Relaxed structures: I41/amd Mo2N(001) on Pnma SrHfO3(010)

2 cells of Mo2N(001) on 1 of SrHfO3(010), with [1-10] along [001]; the film is strained by −4.0% and −4.3% in the plane and +6.9% along its normal. The learned potential PET-MAD placed the film on the substrate, for up to three pairs of terminations. DFT then relaxed up to 6 Å on each side of the interface, with the rest of the substrate held and the rest of the film rigid, and the same atoms of each slab alone.

The interface (10 Hf, 24 Mo, 12 N, 30 O and 10 Sr atoms), relaxed in r2SCAN+rVV10:
86
Lattice="5.7614 0 0 0 5.779 0 0 0 44.8" pbc="T T F"
O 3.241 2.734 6.824
O 5.402 5.622 6.824
Sr 2.999 0.218 6.964
Sr 5.648 3.11 6.968
O 1.177 1.712 8.586
O 1.706 4.602 8.586
Hf 0.015 0.022 8.819
Hf 2.866 2.91 8.82
O 4.068 1.192 9.107
O 4.577 4.08 9.107
O 0.386 0.096 10.903
Sr 5.743 2.741 10.919
O 2.497 2.986 10.903
Sr 2.902 5.629 10.918
O 4.139 1.263 12.643
O 4.503 4.152 12.643
Hf 0 0 12.934
Hf 2.881 2.889 12.934
O 1.258 1.627 13.225
O 1.622 4.516 13.225
Sr 2.851 0.141 14.97
O 3.273 2.81 14.97
Sr 0.03 3.031 14.97
O 5.369 5.7 14.97
O 1.258 1.627 16.716
O 1.622 4.516 16.716
Hf 0 0 17.007
Hf 2.881 2.889 17.007
O 4.139 1.263 17.298
O 4.503 4.152 17.298
O 0.393 0.079 19.044
Sr 5.731 2.748 19.044
O 2.488 2.969 19.044
Sr 2.91 5.638 19.044
O 4.093 1.223 20.847
O 4.548 4.113 20.837
Hf 2.858 2.884 21.075
Hf 0.022 5.772 21.075
O 1.179 1.71 21.335
O 1.702 4.6 21.331
O 3.148 2.858 23.116
O 5.495 5.726 23.116
Sr 2.904 0.065 23.196
Sr 5.737 2.956 23.198
O 1.438 1.46 25.008
Hf 5.75 0.017 25.142
Hf 2.89 2.905 25.142
O 1.438 4.348 25.053
O 4.326 1.464 25.18
O 4.312 4.354 25.183
N 2.877 0.019 27.169
N 0 2.908 27.169
Mo 4.32 1.464 27.334
Mo 1.438 4.353 27.318
Mo 1.439 1.463 27.358
Mo 4.318 4.353 27.375
Mo 0.001 0.023 29.112
Mo 2.877 2.903 29.112
Mo 2.877 0.02 29.277
Mo 0 2.905 29.277
N 4.319 1.463 29.514
N 1.438 4.352 29.494
N 5.76 0.017 31.256
N 2.879 2.907 31.256
Mo 1.437 1.464 31.498
Mo 4.318 4.353 31.496
Mo 4.319 1.462 31.632
Mo 1.438 4.351 31.629
Mo 0 0.014 33.448
Mo 2.878 0.019 33.385
Mo 2.881 2.903 33.448
Mo 5.759 2.909 33.385
N 1.435 1.462 33.657
N 4.316 4.351 33.657
N 2.873 0.012 35.531
N 5.753 2.902 35.531
Mo 4.312 1.46 35.675
Mo 1.432 4.35 35.675
Mo 1.44 1.462 35.807
Mo 4.321 4.352 35.807
Mo 0.001 0.026 37.591
Mo 2.889 0.007 37.578
Mo 0.009 2.896 37.578
Mo 2.882 2.916 37.591
N 4.313 1.466 37.962
N 1.432 4.355 37.962

The strained slab of I41/amd Mo2N(001) alone (24 Mo and 12 N atoms), relaxed in r2SCAN+rVV10:
36
Lattice="5.7614 0 0 0 5.779 0 0 0 24" pbc="T T F"
N 2.879 0.012 6.515
N 5.76 2.901 6.516
Mo 1.439 1.456 6.933
Mo 4.321 1.454 6.891
Mo 1.438 4.346 6.891
Mo 4.319 4.346 6.933
Mo 5.76 0.012 8.623
Mo 2.88 2.902 8.622
Mo 2.878 0.012 8.778
Mo 5.758 2.901 8.778
N 4.319 1.455 8.963
N 1.438 4.345 8.963
N 5.759 0.01 10.812
N 2.878 2.9 10.812
Mo 1.437 1.456 11.025
Mo 4.318 4.345 11.025
Mo 4.318 1.454 11.16
Mo 1.437 4.343 11.16
Mo 2.877 0.012 12.915
Mo 5.758 2.901 12.915
Mo 5.76 0.007 12.977
Mo 2.88 2.896 12.977
N 1.434 1.454 13.187
N 4.315 4.344 13.187
N 2.872 0.005 15.061
N 5.752 2.895 15.061
Mo 4.311 1.453 15.205
Mo 1.431 4.343 15.205
Mo 1.439 1.455 15.337
Mo 4.319 4.344 15.337
Mo 0 0.019 17.121
Mo 0.008 2.889 17.108
Mo 2.88 2.909 17.121
Mo 2.888 5.778 17.108
N 4.312 1.458 17.492
N 1.431 4.348 17.492

The interface (10 Hf, 24 Mo, 12 N, 30 O and 10 Sr atoms), relaxed in r2SCAN+rVV10:
86
Lattice="5.7614 0 0 0 5.779 0 0 0 44.8" pbc="T T F"
O 4.234 1.351 6.633
O 4.414 4.239 6.626
Hf 5.706 0.008 6.882
Hf 2.937 2.899 6.882
O 1.383 1.493 7.063
O 1.503 4.384 7.064
Sr 2.836 0.076 8.696
Sr 0.044 2.965 8.692
O 3.25 2.837 8.821
O 5.396 5.722 8.821
O 1.238 1.646 10.562
O 1.643 4.537 10.565
Hf 2.87 2.878 10.867
Hf 0.008 5.767 10.868
O 4.139 1.263 11.146
O 4.503 4.152 11.146
O 0.393 0.079 12.891
Sr 5.731 2.748 12.891
O 2.488 2.969 12.891
Sr 2.91 5.638 12.891
O 4.139 1.263 14.636
O 4.503 4.152 14.636
Hf 0 0 14.927
Hf 2.881 2.889 14.927
O 1.258 1.627 15.219
O 1.622 4.516 15.219
Sr 2.851 0.141 16.964
O 3.273 2.81 16.964
Sr 0.03 3.031 16.964
O 5.369 5.7 16.964
O 1.258 1.627 18.709
O 1.622 4.516 18.709
Hf 0 0 19
Hf 2.881 2.889 19
O 4.139 1.263 19.292
O 4.503 4.152 19.292
O 0.368 0.073 21.037
Sr 5.739 2.751 21.023
O 2.512 2.972 21.037
Sr 2.898 5.639 21.018
O 4.12 1.253 22.827
O 4.513 4.145 22.852
Hf 0.014 0.018 23.104
Hf 2.858 2.906 23.101
O 1.218 1.672 23.26
O 1.652 4.555 23.272
Sr 2.937 0.182 24.875
Sr 5.677 3.051 24.88
O 3.123 2.746 25.144
O 5.534 5.686 25.148
N 1.508 1.264 27.155
N 4.388 4.153 27.301
Mo 2.962 2.707 27.419
Mo 0.027 5.627 27.415
Mo 0.087 2.698 27.731
Mo 2.91 5.576 27.733
Mo 4.377 1.26 29.313
Mo 1.5 4.148 29.319
Mo 1.504 1.255 29.41
Mo 4.386 4.146 29.494
N 2.933 2.7 29.645
N 0.067 5.6 29.642
N 4.382 1.258 31.466
N 1.502 4.147 31.47
Mo 0.05 2.712 31.711
Mo 2.949 5.585 31.71
Mo 2.941 2.701 31.811
Mo 0.063 5.594 31.809
Mo 1.502 1.26 33.586
Mo 4.386 1.255 33.649
Mo 1.505 4.145 33.649
Mo 4.383 4.15 33.586
N 0.059 2.703 33.859
N 2.94 5.592 33.859
N 1.497 1.254 35.732
N 4.378 4.143 35.732
Mo 2.937 2.702 35.877
Mo 0.056 5.591 35.877
Mo 0.064 2.703 36.009
Mo 2.945 5.593 36.009
Mo 1.514 1.248 37.779
Mo 4.386 1.268 37.793
Mo 4.394 4.138 37.779
Mo 1.506 4.157 37.793
N 2.937 2.707 38.164
N 0.057 5.596 38.164
